Relaxed surfaces of YGe3 (Cmcm)

Miller indices refer to the conventional cell with roughly a = 4.0 Å, b = 20.7 Å, c = 3.8 Å. A slab's termination, or an adsorbate's site, needn't be the most stable one. Unless it was free, the lattice is the bulk crystal's, which may come from another functional.

A (131) slab (30 Ge and 10 Y atoms), relaxed in LDA:
40
Lattice="5.5098 0 0 1.2838 11.0667 0 0 0 26.4525" pbc="T T F"
Ge 3.512 10.482 7.672
Ge 0.909 2.808 7.778
Ge 3.461 2.821 7.786
Y 4.934 0.299 8.096
Y 4.825 7.782 8.187
Ge 2.072 8.65 8.352
Ge 0.706 5.114 8.648
Ge 3.594 5.108 8.635
Ge 0.802 1.817 10.215
Ge 3.56 1.819 10.223
Ge 6.239 9.525 10.325
Y 2.153 6.713 10.609
Y 3.467 10.333 10.667
Ge 4.899 7.519 11.014
Ge 0.784 4.121 11.086
Ge 3.562 4.137 11.099
Ge 0.868 0.801 12.814
Ge 3.6 0.769 12.79
Ge 3.543 8.481 12.903
Y 4.972 5.647 13.237
Y 6.297 9.289 13.215
Ge 2.217 6.455 13.549
Ge 3.608 3.069 13.638
Ge 0.876 3.1 13.662
Ge 0.861 7.417 15.438
Ge 2.197 10.799 15.353
Ge 4.975 10.815 15.366
Y 2.292 4.603 15.786
Y 3.606 8.223 15.843
Ge 5.031 5.411 16.127
Ge 0.916 2.05 16.23
Ge 3.674 2.053 16.237
Ge 2.165 9.828 17.818
Ge 5.054 9.823 17.804
Ge 3.688 6.286 18.101
Y 0.934 7.154 18.266
Y 5.051 3.57 18.356
Ge 1.014 1.049 18.666
Ge 3.567 1.061 18.674
Ge 2.248 4.454 18.78

A (131) slab (30 Ge and 10 Y atoms), relaxed in LDA:
40
Lattice="5.5098 0 0 1.2838 11.0667 0 0 0 28.0643" pbc="T T F"
Ge 2.049 6.805 7.003
Y 4.88 7.799 7.662
Ge 2.273 8.943 7.985
Ge 4.946 5.432 9.241
Ge 6.18 9.678 9.69
Ge 0.673 1.71 9.895
Ge 3.673 1.728 9.898
Y 2.159 6.714 10.166
Y 3.463 10.343 10.218
Ge 4.932 7.657 10.547
Ge 0.947 4.032 10.701
Ge 3.426 4.052 10.727
Ge 0.845 0.828 12.332
Ge 3.609 0.793 12.314
Ge 3.509 8.48 12.431
Y 4.956 5.672 12.742
Y 6.28 9.305 12.71
Ge 2.196 6.44 13.075
Ge 0.848 3.139 13.209
Ge 3.616 3.102 13.183
Ge 2.219 10.769 14.855
Ge 4.961 10.806 14.882
Ge 0.871 7.468 14.989
Y 3.621 8.236 15.322
Y 2.297 4.603 15.354
Ge 5.068 5.428 15.633
Ge 0.938 2.013 15.732
Ge 3.684 2.048 15.751
Ge 5.151 9.856 17.338
Ge 2.12 9.876 17.363
Ge 3.645 6.251 17.517
Y 5.114 3.564 17.846
Y 0.908 7.194 17.898
Ge 1.111 1.131 18.169
Ge 3.62 1.113 18.166
Ge 2.397 4.229 18.374
Ge 3.631 8.476 18.824
Ge 0.795 4.965 20.079
Y 3.697 6.109 20.402
Ge 1.018 7.103 21.061

A (021) slab (18 Ge and 6 Y atoms), relaxed in LDA:
24
Lattice="3.9399 0 0 1.97 10.9653 0 0 0 25.1662" pbc="T T F"
Ge 1.97 2.043 7.83
Ge 1.97 8.241 7.758
Y 3.94 10.225 8.588
Ge 1.97 4.295 8.701
Y 3.94 6.473 9.183
Ge 3.94 1.257 9.473
Ge 3.94 3.611 10.235
Ge 1.97 8.683 10.166
Ge 1.97 0.63 11.284
Ge 1.97 6.503 11.377
Ge 1.97 2.916 12.163
Y 3.94 8.84 12.277
Y 3.94 4.973 12.889
Ge 1.97 10.897 13.003
Ge 1.97 7.311 13.789
Ge 3.94 2.218 13.882
Ge 3.94 10.202 14.932
Ge 1.97 5.13 15.001
Ge 1.97 1.591 15.693
Y 3.94 7.34 15.983
Ge 1.97 9.518 16.465
Y 3.94 3.589 16.578
Ge 3.94 0.805 17.336
Ge 1.97 5.572 17.408

A (041) slab (24 Ge and 8 Y atoms), relaxed in LDA:
32
Lattice="3.9399 0 0 1.97 12.8353 0 0 0 27.6653" pbc="T T F"
Ge 1.97 3.823 7.989
Y 3.94 1.859 8.949
Ge 1.969 10.812 8.895
Ge 3.94 8.472 9.197
Ge 3.94 12.457 9.172
Y 3.94 5.567 9.348
Ge 1.97 3.713 10.448
Ge 1.97 7.327 10.679
Ge 3.939 10.293 10.863
Ge 1.97 1.319 11.097
Y 1.97 12.179 11.976
Ge 3.94 6.168 12.279
Ge 1.97 9.152 12.358
Y 3.94 3.237 12.516
Ge 1.97 1.357 13.603
Ge 1.97 4.996 13.841
Ge 3.94 8.082 13.824
Ge 3.94 11.721 14.063
Y 1.97 9.841 15.15
Ge 3.94 3.926 15.307
Ge 1.97 6.909 15.387
Y 3.94 0.899 15.689
Ge 3.94 11.759 16.568
Ge 1.971 2.785 16.802
Ge 3.94 5.751 16.986
Ge 3.94 9.365 17.217
Y 1.97 7.511 18.317
Ge 1.97 0.621 18.493
Ge 1.97 4.606 18.468
Y 1.97 11.219 18.716
Ge 3.94 2.266 18.77
Ge 3.94 9.255 19.676

A (130) slab (24 Ge and 8 Y atoms), relaxed in LDA:
32
Lattice="3.8516 0 0 0 11.8461 0 0 0 28.4967" pbc="T T F"
Ge 2.889 8.515 7.874
Y 2.889 11.25 8.415
Ge 2.889 2.498 8.54
Ge 2.889 6.417 9.099
Ge 0.963 1.242 9.435
Ge 0.963 9.417 9.495
Y 0.963 4.329 9.898
Ge 0.963 7.233 10.619
Ge 2.889 10.409 11.164
Y 2.889 1.454 11.643
Ge 2.889 4.624 12.063
Ge 2.889 8.302 12.421
Ge 0.963 11.403 12.816
Ge 0.963 3.22 12.877
Y 0.963 6.342 13.454
Ge 0.963 9.249 14.025
Ge 2.889 0.579 14.472
Y 2.889 3.486 15.043
Ge 2.889 6.608 15.62
Ge 2.889 10.271 15.681
Ge 0.963 1.526 16.076
Ge 0.963 5.204 16.434
Y 0.963 8.374 16.854
Ge 0.963 11.265 17.332
Ge 2.889 2.595 17.878
Y 2.889 5.499 18.598
Ge 2.889 0.411 19.002
Ge 2.889 8.586 19.062
Ge 0.963 3.411 19.398
Ge 0.963 7.33 19.956
Y 0.963 10.424 20.082
Ge 0.963 1.313 20.623

A (150) slab (24 Ge and 8 Y atoms), relaxed in LDA:
32
Lattice="3.8516 0 0 0 14.2275 0 0 0 26.4171" pbc="T T F"
Ge 2.889 5.882 8.175
Ge 0.963 11.747 8.733
Y 2.889 2.797 8.811
Ge 2.889 14.166 8.805
Ge 2.889 10.123 9.178
Ge 0.963 4.835 9.345
Y 0.963 7.87 9.267
Ge 0.963 1.188 10.215
Ge 2.889 12.523 10.637
Ge 2.889 8.655 11.342
Y 2.889 5.554 11.441
Ge 2.889 2.611 11.639
Y 0.963 10.761 11.957
Ge 0.963 13.793 12.081
Ge 0.963 7.462 12.428
Ge 0.963 3.981 13.032
Ge 2.889 0.885 13.385
Ge 2.889 11.632 13.989
Ge 2.889 5.301 14.336
Y 2.889 8.333 14.46
Ge 0.963 2.255 14.778
Y 0.963 13.539 14.976
Ge 0.963 10.439 15.075
Ge 0.963 6.571 15.78
Ge 2.889 3.678 16.202
Ge 2.889 0.031 17.072
Y 2.889 11.223 17.15
Ge 0.963 8.97 17.239
Y 0.963 2.069 17.606
Ge 0.963 4.928 17.613
Ge 2.889 7.347 17.684
Ge 0.963 13.212 18.242

A (111) slab (24 Ge and 8 Y atoms), relaxed in LDA:
32
Lattice="5.5098 0 0 -1.4087 10.3585 0 0 0 25.3051" pbc="T T F"
Y -0.625 8.503 7.746
Ge 2.166 9.442 7.703
Ge 0.887 3.598 8.609
Ge 3.456 3.61 8.582
Ge 3.57 6.078 8.748
Ge 0.715 6.073 8.792
Ge 2.13 0.388 9.155
Y 4.887 1.211 9.44
Y 2.158 8.082 10.357
Ge -0.579 8.966 10.527
Ge 0.806 3.211 11.177
Ge 3.55 3.247 11.152
Ge 3.592 5.724 11.345
Ge 0.781 5.689 11.376
Y 2.205 0.845 12.137
Ge 3.542 10.343 12.069
Y -0.547 7.683 13.168
Ge 2.218 8.544 13.236
Ge 0.878 2.839 13.929
Ge 3.577 2.803 13.96
Ge 0.853 5.316 14.128
Ge 3.618 5.28 14.154
Ge 0.829 9.921 14.778
Y 5.01 0.446 14.948
Y 2.281 7.317 15.866
Ge -0.472 8.14 16.15
Ge 0.943 2.455 16.513
Ge 3.598 2.45 16.557
Ge 0.772 4.93 16.696
Ge 3.712 4.918 16.723
Y 2.283 0.024 17.56
Ge 3.593 9.444 17.602

A (101) slab (48 Ge and 16 Y atoms), relaxed in LDA:
64
Lattice="5.5098 0 0 0 20.5332 0 0 0 24.9397" pbc="T T F"
Ge 4.855 3.839 7.57
Ge 2.1 6.428 7.57
Ge 2.051 10.965 7.579
Ge 4.806 19.835 7.579
Y 4.854 11.855 7.733
Y 2.099 18.945 7.733
Ge 1.864 3.965 7.885
Ge 4.619 6.302 7.885
Ge 0.722 0.818 8.832
Ge 3.477 9.449 8.832
Y 3.475 1.674 8.988
Y 0.72 8.593 8.988
Ge 0.658 14.181 8.953
Ge 3.413 16.619 8.953
Ge 3.582 14.154 9.234
Ge 0.827 16.646 9.234
Ge 5.024 3.92 10.135
Ge 2.269 6.347 10.135
Ge 4.766 11.027 10.426
Y 2.028 11.945 10.385
Y 4.783 18.855 10.385
Ge 2.011 19.772 10.426
Ge 2.159 3.875 10.502
Ge 4.914 6.392 10.502
Ge 0.403 14.125 11.526
Ge 3.158 16.675 11.526
Y 0.647 1.681 11.733
Y 3.402 8.586 11.733
Ge 3.404 0.817 11.758
Ge 0.649 9.449 11.758
Ge 3.238 14.204 11.84
Ge 0.483 16.596 11.84
Ge 2.084 3.938 13.099
Ge 4.839 6.329 13.099
Ge 1.919 11.084 13.182
Y 4.675 11.947 13.207
Y 1.92 18.853 13.207
Ge 4.674 19.716 13.182
Ge 4.919 3.858 13.414
Ge 2.164 6.408 13.414
Ge 3.163 14.141 14.438
Ge 0.408 16.658 14.438
Ge 0.556 0.761 14.513
Ge 3.311 9.506 14.513
Y 3.294 1.678 14.555
Y 0.539 8.589 14.555
Ge 0.298 14.186 14.805
Ge 3.053 16.614 14.805
Ge 1.741 3.887 15.705
Ge 4.496 6.379 15.705
Ge 4.665 3.914 15.987
Ge 1.91 6.352 15.987
Y 1.848 11.941 15.952
Y 4.603 18.859 15.952
Ge 4.601 11.084 16.107
Ge 1.846 19.715 16.107
Ge 3.459 14.231 17.055
Ge 0.704 16.568 17.055
Y 0.469 1.588 17.207
Y 3.224 8.678 17.207
Ge 3.272 0.698 17.361
Ge 0.517 9.568 17.361
Ge 0.468 14.105 17.369
Ge 3.222 16.695 17.369

A (010) slab (48 Ge and 16 Y atoms), relaxed in LDA:
64
Lattice="7.7033 0 0 3.8516 7.8799 0 0 0 33.4113" pbc="T T F"
Ge 1.081 0.323 7.08
Ge 4.933 0.323 7.08
Ge 4.933 3.618 7.081
Ge 8.784 3.618 7.081
Ge 3.007 1.971 7.898
Ge 6.858 1.971 7.898
Ge 4.933 5.911 8.318
Ge 8.784 5.911 8.318
Y 3.007 4.016 9.866
Y 6.858 4.016 9.866
Y 6.858 7.806 9.867
Y 10.71 7.806 9.867
Ge 1.081 1.97 10.582
Ge 4.933 1.97 10.582
Ge 4.933 5.91 10.893
Ge 8.784 5.91 10.893
Ge 3.007 1.972 12.241
Ge 6.858 1.972 12.241
Ge 3.007 5.911 12.471
Ge 6.858 5.911 12.471
Y 1.081 0.054 13.225
Y 4.933 0.054 13.225
Y 4.933 3.889 13.228
Y 8.784 3.889 13.228
Ge 1.081 1.977 15.439
Ge 4.933 1.977 15.439
Ge 4.933 5.91 15.414
Ge 8.784 5.91 15.414
Ge 3.007 0.004 15.454
Ge 6.858 0.004 15.454
Ge 3.007 3.934 15.465
Ge 6.858 3.934 15.465
Ge 1.081 1.97 17.891
Ge 4.933 1.97 17.891
Ge 3.007 3.943 17.931
Ge 6.858 3.943 17.931
Ge 4.933 5.92 17.88
Ge 8.784 5.92 17.88
Ge 6.858 7.877 17.906
Ge 10.71 7.877 17.906
Y 3.007 1.92 20.121
Y 6.858 1.92 20.121
Y 3.007 5.965 20.118
Y 6.858 5.965 20.118
Ge 4.933 3.943 20.875
Ge 8.784 3.943 20.875
Ge 1.081 0.002 21.105
Ge 4.933 0.002 21.105
Ge 3.007 3.943 22.452
Ge 6.858 3.943 22.452
Ge 3.007 0.003 22.763
Ge 6.858 0.003 22.763
Y 1.081 2.048 23.479
Y 4.933 2.048 23.479
Y 4.933 5.838 23.48
Y 8.784 5.838 23.48
Ge 3.007 3.942 25.028
Ge 6.858 3.942 25.028
Ge 1.081 0.003 25.447
Ge 4.933 0.003 25.447
Ge 3.007 1.65 26.265
Ge 6.858 1.65 26.265
Ge 6.858 6.236 26.264
Ge 10.71 6.236 26.264

A (170) slab (90 Ge and 30 Y atoms), relaxed in LDA:
120
Lattice="11.5549 0 0 0 17.1919 0 0 0 27.8904" pbc="T T F"
Ge 2.889 6.718 8.475
Ge 6.741 6.719 8.476
Ge 10.592 6.719 8.476
Ge 2.889 11.121 9.107
Ge 6.74 11.124 9.109
Ge 10.592 11.124 9.109
Y 0.964 8.839 9.227
Y 4.814 8.839 9.227
Y 8.666 8.84 9.227
Ge 2.889 13.515 9.353
Ge 6.739 13.511 9.382
Ge 10.593 13.511 9.382
Y 2.889 3.783 9.533
Y 6.74 3.783 9.533
Y 10.592 3.783 9.533
Ge 0.962 16.615 9.458
Ge 4.815 16.615 9.458
Ge 8.666 16.612 9.452
Ge 2.889 0.904 9.75
Ge 6.742 0.903 9.751
Ge 10.591 0.903 9.751
Ge 0.963 5.865 9.784
Ge 4.815 5.865 9.784
Ge 8.666 5.864 9.785
Ge 0.972 14.523 10.647
Ge 4.806 14.523 10.647
Ge 8.666 14.525 10.652
Ge 2.889 9.731 11.217
Ge 6.74 9.732 11.219
Ge 10.592 9.732 11.219
Ge 0.962 2.622 11.299
Ge 4.815 2.622 11.299
Ge 8.666 2.622 11.298
Y 0.965 11.88 11.485
Y 4.813 11.88 11.485
Y 8.666 11.88 11.489
Y 2.889 6.816 11.798
Y 6.74 6.817 11.798
Y 10.592 6.817 11.798
Ge 2.889 16.797 11.943
Ge 6.741 16.796 11.944
Ge 10.591 16.796 11.944
Ge 2.889 3.996 12.362
Ge 6.742 3.997 12.362
Ge 10.591 3.997 12.362
Ge 0.963 8.83 12.522
Ge 4.814 8.83 12.522
Ge 8.666 8.83 12.523
Ge 0.963 0.979 13.112
Ge 4.815 0.979 13.112
Ge 8.666 0.979 13.113
Ge 2.889 13.074 13.246
Ge 6.741 13.073 13.247
Ge 10.592 13.073 13.247
Ge 0.963 5.565 13.581
Ge 4.815 5.565 13.581
Ge 8.666 5.566 13.58
Y 0.963 15.212 13.596
Y 4.815 15.212 13.596
Y 8.666 15.212 13.597
Ge 2.889 2.524 14.31
Ge 6.74 2.525 14.31
Ge 10.592 2.525 14.31
Y 2.889 10.07 14.293
Y 6.74 10.07 14.295
Y 10.592 10.07 14.295
Ge 0.963 12.209 14.643
Ge 4.814 12.209 14.643
Ge 8.666 12.208 14.644
Ge 2.889 7.112 14.778
Ge 6.74 7.111 14.778
Ge 10.592 7.111 14.778
Ge 2.889 16.453 15.367
Ge 6.741 16.452 15.368
Ge 10.592 16.452 15.368
Ge 0.964 4.093 15.528
Ge 4.813 4.093 15.528
Ge 8.666 4.094 15.528
Ge 0.964 8.486 15.946
Ge 4.814 8.486 15.946
Ge 8.666 8.486 15.947
Y 0.963 1.273 16.092
Y 4.815 1.273 16.092
Y 8.666 1.274 16.092
Y 2.889 13.402 16.402
Y 6.742 13.402 16.405
Y 10.59 13.402 16.405
Ge 2.889 5.469 16.592
Ge 6.74 5.468 16.591
Ge 10.593 5.468 16.591
Ge 0.963 15.55 16.671
Ge 4.815 15.55 16.671
Ge 8.666 15.551 16.673
Ge 2.889 10.757 17.238
Ge 6.749 10.759 17.243
Ge 10.583 10.759 17.243
Ge 2.889 2.226 18.106
Ge 6.74 2.225 18.106
Ge 10.592 2.225 18.106
Ge 0.964 7.187 18.139
Ge 4.813 7.187 18.139
Ge 8.666 7.187 18.14
Y 0.963 4.308 18.358
Y 4.815 4.308 18.358
Y 8.666 4.308 18.357
Ge 2.889 8.67 18.438
Ge 6.74 8.667 18.432
Ge 10.593 8.667 18.432
Ge 0.962 11.771 18.509
Ge 4.816 11.771 18.509
Ge 8.666 11.767 18.537
Y 2.889 16.443 18.663
Y 6.741 16.444 18.664
Y 10.591 16.444 18.664
Ge 0.963 14.158 18.782
Ge 4.814 14.158 18.782
Ge 8.666 14.161 18.783
Ge 0.963 1.372 19.414
Ge 4.814 1.372 19.414
Ge 8.666 1.372 19.415
